Relaxed structures from a DFT study of an adatom of Fe on free-standing monolayer 2H-MoS2

They can include metastable forms and reference structures, such as a clean host or a free molecule. Learned potentials proposed many of the starting structures, and made any amorphous part.

A slab (FeMo81S162, net moment 2 μB), relaxed in r2SCAN+rVV10:
244
Lattice="28.5506 0 0 -14.2753 24.7256 0 0 0 19" pbc="T T F"
S 6.339 1.832 7.439
S 9.514 1.832 7.421
S 12.689 1.832 7.413
S 15.862 1.832 7.413
S 19.037 1.832 7.421
S 22.212 1.832 7.439
S 4.756 4.573 7.439
S 7.928 4.577 7.424
S 11.102 4.579 7.415
S 14.275 4.579 7.412
S 17.449 4.579 7.415
S 20.622 4.578 7.424
S 23.794 4.574 7.438
S -3.172 7.323 7.426
S 0 7.318 7.432
S 3.171 7.322 7.427
S 6.343 7.324 7.421
S 9.516 7.325 7.415
S 12.689 7.326 7.412
S 15.862 7.326 7.412
S 19.034 7.325 7.415
S 22.207 7.324 7.42
S -4.758 10.072 7.415
S -1.586 10.07 7.417
S 1.585 10.07 7.419
S 4.758 10.072 7.415
S 7.931 10.073 7.413
S 11.103 10.073 7.412
S 14.275 10.074 7.412
S 17.448 10.073 7.412
S 20.62 10.073 7.413
S -6.345 12.821 7.412
S -3.172 12.82 7.412
S 0 12.819 7.412
S 3.172 12.82 7.412
S 6.345 12.821 7.412
S 9.517 12.821 7.413
S 12.69 12.822 7.415
S 15.861 12.822 7.415
S 19.033 12.821 7.413
S -7.932 15.569 7.415
S -4.759 15.568 7.412
S -1.586 15.568 7.41
S 1.586 15.568 7.41
S 4.759 15.568 7.412
S 7.932 15.569 7.415
S 11.105 15.57 7.421
S 14.275 15.57 7.424
S 17.446 15.57 7.421
S -9.52 18.318 7.427
S -6.347 18.317 7.419
S -3.174 18.316 7.412
S 0 18.316 7.41
S 3.174 18.316 7.412
S 6.347 18.317 7.417
S 9.519 18.318 7.426
S 12.692 18.32 7.438
S 15.857 18.32 7.439
S -7.938 21.067 7.432
S -4.761 21.064 7.419
S -1.587 21.063 7.412
S 1.587 21.063 7.412
S 4.762 21.064 7.417
S 7.938 21.067 7.432
S -6.348 23.811 7.427
S -3.174 23.81 7.415
S 0 23.81 7.412
S 3.174 23.81 7.415
S 6.348 23.811 7.427
S 0 1.813 7.515
S 3.17 1.83 7.469
S 25.381 1.831 7.468
S -1.586 4.569 7.452
S 1.585 4.568 7.452
S -11.112 21.069 7.452
S 11.111 21.069 7.451
S 14.275 21.065 7.468
S -12.706 23.819 7.515
S -9.527 23.815 7.453
S 9.527 23.815 7.452
S 12.706 23.82 7.514
Mo 3.189 0.013 9.029
Mo 6.353 0 8.994
Mo 9.521 0 8.976
Mo 12.69 0 8.969
Mo 15.86 0 8.969
Mo 19.03 0 8.976
Mo 22.198 0 8.993
Mo 25.361 0.014 9.028
Mo 7.935 2.749 8.983
Mo 11.105 2.748 8.971
Mo 14.275 2.747 8.968
Mo 17.446 2.748 8.971
Mo 20.616 2.749 8.983
Mo 1.607 2.756 9.029
Mo 4.766 2.751 9.009
Mo 23.785 2.752 9.008
Mo 26.944 2.757 9.028
Mo -3.177 5.503 8.993
Mo 0 5.498 9.002
Mo 3.176 5.502 8.994
Mo 6.348 5.497 8.983
Mo 9.519 5.496 8.973
Mo 12.69 5.495 8.968
Mo 15.861 5.495 8.968
Mo 19.032 5.496 8.973
Mo 22.202 5.498 8.983
Mo -4.76 8.245 8.976
Mo -1.587 8.245 8.98
Mo 1.587 8.245 8.98
Mo 4.76 8.245 8.976
Mo 7.932 8.243 8.971
Mo 11.104 8.242 8.968
Mo 14.275 8.242 8.967
Mo 17.447 8.242 8.968
Mo 20.619 8.243 8.971
Mo -6.345 10.99 8.969
Mo -3.173 10.991 8.97
Mo 0 10.991 8.971
Mo 3.172 10.991 8.97
Mo 6.345 10.99 8.969
Mo 9.517 10.989 8.968
Mo 12.689 10.988 8.968
Mo 15.861 10.988 8.968
Mo 19.034 10.989 8.968
Mo -7.93 13.736 8.969
Mo -4.758 13.737 8.967
Mo -1.586 13.737 8.967
Mo 1.586 13.737 8.967
Mo 4.758 13.737 8.967
Mo 7.93 13.736 8.969
Mo 11.102 13.735 8.971
Mo 14.275 13.734 8.973
Mo 17.448 13.735 8.971
Mo -9.515 16.481 8.976
Mo -6.343 16.483 8.97
Mo -3.172 16.483 8.967
Mo 0 16.484 8.965
Mo 3.172 16.483 8.967
Mo 6.343 16.483 8.97
Mo 9.515 16.481 8.976
Mo 12.688 16.479 8.983
Mo 15.862 16.479 8.983
Mo -11.099 19.224 8.994
Mo -7.929 19.229 8.981
Mo -4.757 19.23 8.971
Mo -1.586 19.231 8.967
Mo 1.586 19.231 8.967
Mo 4.757 19.23 8.97
Mo 7.928 19.229 8.98
Mo 11.098 19.224 8.993
Mo 14.274 19.222 9.008
Mo -9.515 21.977 9.003
Mo -6.342 21.978 8.981
Mo -3.171 21.978 8.97
Mo 0 21.978 8.967
Mo 3.171 21.978 8.97
Mo 6.341 21.978 8.98
Mo 9.514 21.977 9.002
Mo 12.692 21.956 9.028
Mo 15.858 21.956 9.029
Mo 0 0 9.065
S 9.526 1.832 10.532
S 12.692 1.831 10.525
S 15.859 1.831 10.525
S 19.025 1.832 10.532
S 22.189 1.834 10.55
S 7.938 4.583 10.535
S 11.107 4.58 10.526
S 14.275 4.579 10.524
S 17.444 4.58 10.526
S 20.612 4.584 10.535
S 23.781 4.594 10.55
S -3.177 7.341 10.539
S -0.001 7.34 10.542
S 3.176 7.34 10.539
S 6.349 7.333 10.532
S 9.52 7.329 10.526
S 12.69 7.327 10.523
S 15.861 7.327 10.523
S 19.031 7.329 10.526
S 22.201 7.334 10.532
S -4.76 10.079 10.527
S -1.586 10.081 10.529
S 1.587 10.081 10.53
S 4.76 10.079 10.527
S 7.932 10.076 10.525
S 11.103 10.073 10.524
S 14.275 10.072 10.523
S 17.447 10.073 10.524
S 20.619 10.076 10.525
S -6.344 12.821 10.524
S -3.172 12.823 10.524
S 0 12.824 10.524
S 3.172 12.823 10.524
S 6.344 12.821 10.524
S 9.515 12.819 10.525
S 12.688 12.817 10.526
S 15.862 12.817 10.526
S 19.035 12.819 10.525
S -7.926 15.564 10.527
S -4.756 15.567 10.524
S -1.585 15.568 10.522
S 1.585 15.568 10.522
S 4.756 15.567 10.524
S 7.926 15.564 10.527
S 11.098 15.56 10.532
S 14.275 15.559 10.535
S 17.452 15.56 10.532
S -9.507 18.305 10.539
S -6.339 18.311 10.53
S -3.169 18.314 10.524
S 0 18.314 10.522
S 3.169 18.314 10.524
S 6.338 18.311 10.529
S 9.506 18.304 10.539
S 12.681 18.299 10.55
S -7.919 21.056 10.543
S -4.752 21.06 10.53
S -1.584 21.061 10.524
S 1.584 21.061 10.524
S 4.752 21.059 10.529
S 7.919 21.056 10.542
S -6.33 23.807 10.54
S -3.166 23.808 10.527
S 0 23.809 10.524
S 3.166 23.808 10.527
S 6.331 23.807 10.539
S 3.194 1.844 10.584
S 6.363 1.833 10.551
S 25.357 1.844 10.583
S -1.599 4.608 10.562
S 1.598 4.607 10.562
S 4.768 4.593 10.55
S 15.868 18.299 10.55
S -11.085 21.038 10.562
S 11.085 21.038 10.562
S 14.275 21.038 10.583
S -9.487 23.807 10.563
S 9.487 23.807 10.562
S -0.001 1.954 10.697
S -12.586 23.749 10.697
S 12.584 23.749 10.697
Fe -0.003 0.001 11.59

A slab (FeMo36S72, charge -1, net moment 1 μB), relaxed in rev-vdW-DF2:
109
Lattice="19.0201 0 0 -9.5101 16.4719 0 0 0 19" pbc="T T F"
S 6.331 1.828 7.448
S 9.508 1.829 7.445
S -1.583 4.577 7.449
S 1.579 4.577 7.447
S 4.748 4.569 7.448
S 7.921 4.573 7.446
S 11.095 4.574 7.447
S 14.267 4.574 7.449
S -3.168 7.323 7.443
S 0 7.323 7.444
S 3.168 7.324 7.442
S 6.338 7.32 7.445
S 9.509 7.321 7.446
S 12.681 7.321 7.446
S -4.752 10.067 7.443
S -1.582 10.068 7.442
S 1.586 10.069 7.443
S 4.755 10.068 7.444
S 11.095 10.068 7.449
S -6.338 12.813 7.448
S -3.168 12.811 7.444
S 0.003 12.811 7.443
S 3.174 12.814 7.447
S 6.343 12.816 7.45
S -4.757 15.551 7.447
S -1.583 15.554 7.442
S 1.587 15.556 7.444
S 4.761 15.557 7.45
S -0.009 1.824 7.471
S 3.161 1.825 7.456
S 12.684 1.831 7.451
S 15.846 1.832 7.456
S 7.927 10.068 7.45
S 9.51 12.806 7.455
S -7.936 15.552 7.471
S 7.945 15.568 7.492
Mo 0.028 0.018 9.026
Mo 15.838 0.02 9.024
Mo 4.749 2.742 9.02
Mo 7.921 2.742 9.012
Mo 11.093 2.744 9.014
Mo 14.263 2.75 9.024
Mo 1.585 2.753 9.02
Mo 17.416 2.75 9.026
Mo -3.17 5.499 9.013
Mo 0 5.498 9.017
Mo 3.167 5.498 9.011
Mo 6.336 5.489 9.012
Mo 9.508 5.489 9.013
Mo 12.68 5.491 9.014
Mo -4.752 8.238 9.011
Mo -1.583 8.241 9.011
Mo 1.585 8.241 9.011
Mo 4.753 8.238 9.011
Mo 7.923 8.234 9.014
Mo 11.096 8.235 9.014
Mo -6.333 10.977 9.012
Mo -3.165 10.981 9.011
Mo 0.002 10.983 9.011
Mo 3.17 10.982 9.012
Mo 6.336 10.98 9.014
Mo 9.513 10.977 9.023
Mo -4.749 13.723 9.016
Mo -1.581 13.724 9.011
Mo 1.585 13.726 9.012
Mo 4.757 13.727 9.019
Mo 7.937 13.705 9.024
Mo 11.089 13.707 9.025
Mo -6.334 16.468 9.02
Mo -3.166 16.466 9.011
Mo 0 16.469 9.011
Mo 3.167 16.469 9.014
S 3.163 1.826 10.595
S 6.337 1.825 10.58
S 9.507 1.827 10.579
S 12.675 1.829 10.583
S 15.843 1.834 10.602
S -1.591 4.589 10.585
S 1.587 4.587 10.583
S 4.749 4.576 10.58
S 7.921 4.573 10.579
S 11.093 4.575 10.58
S 14.265 4.583 10.584
S -3.168 7.327 10.58
S 0.001 7.328 10.581
S 3.168 7.326 10.579
S 6.336 7.319 10.579
S 9.509 7.319 10.58
S 12.682 7.322 10.579
S -4.749 10.065 10.58
S -1.582 10.068 10.58
S 1.585 10.069 10.58
S 4.752 10.065 10.58
S 7.921 10.062 10.583
S 11.101 10.062 10.583
S -6.331 12.799 10.584
S -3.164 12.809 10.58
S 0.002 12.811 10.58
S 3.169 12.811 10.581
S 6.338 12.803 10.586
S 9.51 12.803 10.602
S -4.745 15.553 10.582
S -1.582 15.553 10.579
S 1.583 15.554 10.58
S 4.747 15.559 10.586
S -0.011 1.914 10.705
S -7.86 15.506 10.703
S 7.869 15.524 10.694
Fe 0.031 0.018 11.558

A slab (FeMo81S162, charge -1, net moment 1 μB), relaxed in r2SCAN+rVV10:
244
Lattice="28.5506 0 0 -14.2753 24.7256 0 0 0 19" pbc="T T F"
S 9.511 1.828 7.447
S 12.687 1.83 7.442
S 15.861 1.83 7.442
S 19.036 1.83 7.447
S 7.923 4.574 7.449
S 11.098 4.576 7.443
S 14.273 4.577 7.441
S 17.448 4.577 7.443
S 20.623 4.577 7.448
S -3.17 7.329 7.448
S 3.169 7.328 7.449
S 6.339 7.323 7.447
S 9.512 7.323 7.443
S 12.686 7.325 7.441
S 15.861 7.325 7.441
S 19.035 7.325 7.442
S 22.208 7.326 7.446
S -4.757 10.076 7.442
S -1.584 10.077 7.443
S 1.585 10.076 7.444
S 4.756 10.074 7.443
S 7.928 10.072 7.442
S 11.101 10.073 7.441
S 14.274 10.073 7.441
S 17.448 10.073 7.441
S 20.621 10.074 7.441
S -6.343 12.822 7.44
S -3.171 12.823 7.439
S 0.001 12.823 7.44
S 3.172 12.823 7.44
S 6.344 12.822 7.441
S 9.516 12.821 7.442
S 12.688 12.822 7.443
S 15.861 12.822 7.442
S 19.035 12.822 7.441
S -7.928 15.568 7.442
S -4.756 15.569 7.439
S -1.584 15.569 7.438
S 1.587 15.569 7.439
S 4.759 15.569 7.44
S 7.93 15.57 7.443
S 11.103 15.571 7.447
S 14.275 15.571 7.448
S 17.448 15.57 7.446
S -9.513 18.315 7.448
S -6.342 18.314 7.444
S -3.17 18.315 7.44
S 0.002 18.315 7.439
S 3.173 18.316 7.441
S 6.345 18.317 7.444
S 9.517 18.318 7.45
S -4.757 21.06 7.444
S -1.585 21.061 7.44
S 1.587 21.062 7.44
S 4.76 21.062 7.444
S -6.345 23.806 7.448
S -3.173 23.808 7.443
S 0 23.808 7.441
S 3.173 23.809 7.443
S 6.347 23.809 7.45
S -0.009 1.828 7.495
S 3.163 1.826 7.477
S 6.333 1.828 7.458
S 22.212 1.831 7.459
S 25.376 1.833 7.474
S -1.584 4.58 7.463
S 1.58 4.578 7.464
S 4.749 4.571 7.458
S 23.796 4.577 7.457
S -0.001 7.326 7.452
S 12.692 18.32 7.459
S 15.862 18.318 7.457
S -11.101 21.064 7.462
S -7.931 21.062 7.452
S 7.936 21.066 7.454
S 11.107 21.068 7.463
S 14.275 21.059 7.474
S -12.698 23.804 7.496
S -9.521 23.805 7.463
S 9.523 23.81 7.463
S 12.711 23.822 7.517
Mo 0.033 0.021 9.036
Mo 15.861 -0.002 8.997
Mo 19.031 -0.002 9.002
Mo 25.36 0.02 9.03
Mo 4.755 2.746 9.023
Mo 7.928 2.744 9.006
Mo 11.101 2.745 8.999
Mo 14.274 2.746 8.997
Mo 17.446 2.746 8.999
Mo 20.617 2.747 9.006
Mo 1.589 2.758 9.029
Mo 23.788 2.754 9.023
Mo 26.941 2.757 9.034
Mo -3.174 5.507 9.011
Mo -0.001 5.505 9.018
Mo 3.17 5.505 9.011
Mo 6.341 5.494 9.006
Mo 9.514 5.493 9
Mo 12.687 5.493 8.996
Mo 15.86 5.494 8.996
Mo 19.033 5.495 8.999
Mo 22.205 5.498 9.005
Mo -4.758 8.248 9
Mo 1.585 8.25 9.004
Mo 4.756 8.246 9.001
Mo 7.928 8.242 8.999
Mo 11.1 8.241 8.996
Mo 14.274 8.241 8.996
Mo 17.447 8.242 8.996
Mo 20.62 8.244 8.998
Mo -1.586 8.251 9.003
Mo -6.344 10.992 8.996
Mo -3.171 10.994 8.997
Mo 0 10.995 8.998
Mo 3.171 10.994 8.998
Mo 6.343 10.991 8.997
Mo 9.515 10.989 8.997
Mo 12.688 10.988 8.996
Mo 15.861 10.989 8.996
Mo 19.035 10.99 8.996
Mo -7.928 13.736 8.996
Mo -4.756 13.738 8.995
Mo -1.585 13.739 8.995
Mo 1.586 13.739 8.995
Mo 4.757 13.738 8.996
Mo 7.929 13.737 8.997
Mo 11.101 13.736 8.999
Mo 14.275 13.736 8.999
Mo 17.449 13.735 8.998
Mo -9.512 16.48 9.001
Mo -6.34 16.482 8.997
Mo -3.169 16.483 8.995
Mo 0.001 16.485 8.994
Mo 3.172 16.484 8.996
Mo 6.343 16.484 8.998
Mo 9.514 16.483 9.002
Mo 12.688 16.481 9.006
Mo 15.864 16.481 9.005
Mo -11.094 19.223 9.01
Mo -7.923 19.226 9.003
Mo -4.753 19.228 8.998
Mo -1.583 19.23 8.995
Mo 1.586 19.23 8.996
Mo 4.757 19.23 8.999
Mo 7.928 19.229 9.005
Mo 11.098 19.228 9.011
Mo 14.279 19.224 9.023
Mo -9.509 21.973 9.017
Mo -6.338 21.973 9.004
Mo -3.169 21.975 8.998
Mo 0.001 21.976 8.996
Mo 3.171 21.976 8.998
Mo 6.341 21.977 9.004
Mo 9.516 21.978 9.018
Mo 12.698 21.952 9.03
Mo 15.858 21.952 9.034
Mo -11.093 24.723 9.028
Mo -7.923 24.719 9.01
Mo -4.756 24.721 9.001
Mo -1.585 24.723 8.997
Mo 7.925 24.722 9.012
S 3.173 1.832 10.59
S 6.348 1.827 10.567
S 9.518 1.828 10.557
S 12.689 1.829 10.552
S 15.859 1.83 10.553
S 19.029 1.83 10.557
S 22.196 1.831 10.568
S 25.364 1.837 10.594
S -1.596 4.602 10.575
S 1.59 4.598 10.574
S 4.756 4.584 10.567
S 7.929 4.578 10.558
S 11.102 4.577 10.553
S 14.274 4.578 10.551
S 17.445 4.578 10.553
S 20.617 4.581 10.558
S 23.788 4.591 10.568
S -3.174 7.34 10.561
S -0.001 7.34 10.564
S 3.171 7.338 10.562
S 6.342 7.329 10.557
S 9.515 7.326 10.553
S 12.687 7.325 10.551
S 15.86 7.326 10.551
S 19.033 7.328 10.553
S 22.205 7.333 10.556
S -4.758 10.08 10.553
S -1.585 10.083 10.556
S 1.585 10.082 10.556
S 4.757 10.079 10.554
S 7.929 10.074 10.552
S 11.101 10.073 10.551
S 14.274 10.072 10.551
S 17.448 10.073 10.551
S 20.62 10.076 10.552
S -6.342 12.822 10.551
S -3.171 12.825 10.551
S 0.001 12.826 10.552
S 3.172 12.825 10.552
S 6.343 12.822 10.552
S 9.514 12.82 10.553
S 12.688 12.819 10.553
S 15.862 12.819 10.553
S 19.036 12.82 10.552
S -7.925 15.565 10.553
S -4.754 15.567 10.551
S -1.584 15.569 10.551
S 1.586 15.57 10.551
S 4.756 15.568 10.552
S 7.927 15.566 10.554
S 11.1 15.564 10.557
S 14.276 15.564 10.558
S 17.452 15.563 10.556
S -9.506 18.307 10.561
S -6.337 18.31 10.556
S -3.167 18.313 10.552
S 0.002 18.314 10.551
S 3.17 18.314 10.552
S 6.34 18.313 10.556
S 9.51 18.31 10.562
S 12.684 18.307 10.568
S 15.87 18.305 10.568
S -11.088 21.042 10.575
S 11.095 21.049 10.576
S 14.273 21.046 10.594
S -7.919 21.055 10.564
S -4.751 21.057 10.556
S -1.583 21.06 10.552
S 1.585 21.061 10.552
S 4.754 21.06 10.556
S 7.924 21.059 10.563
S -9.499 23.804 10.573
S -6.335 23.803 10.562
S -3.168 23.806 10.554
S 0 23.807 10.552
S 3.169 23.808 10.554
S 6.336 23.806 10.562
S 9.501 23.809 10.576
S -0.015 1.928 10.713
S -12.615 23.749 10.711
S 12.634 23.777 10.682
Fe 0.037 0.023 11.562
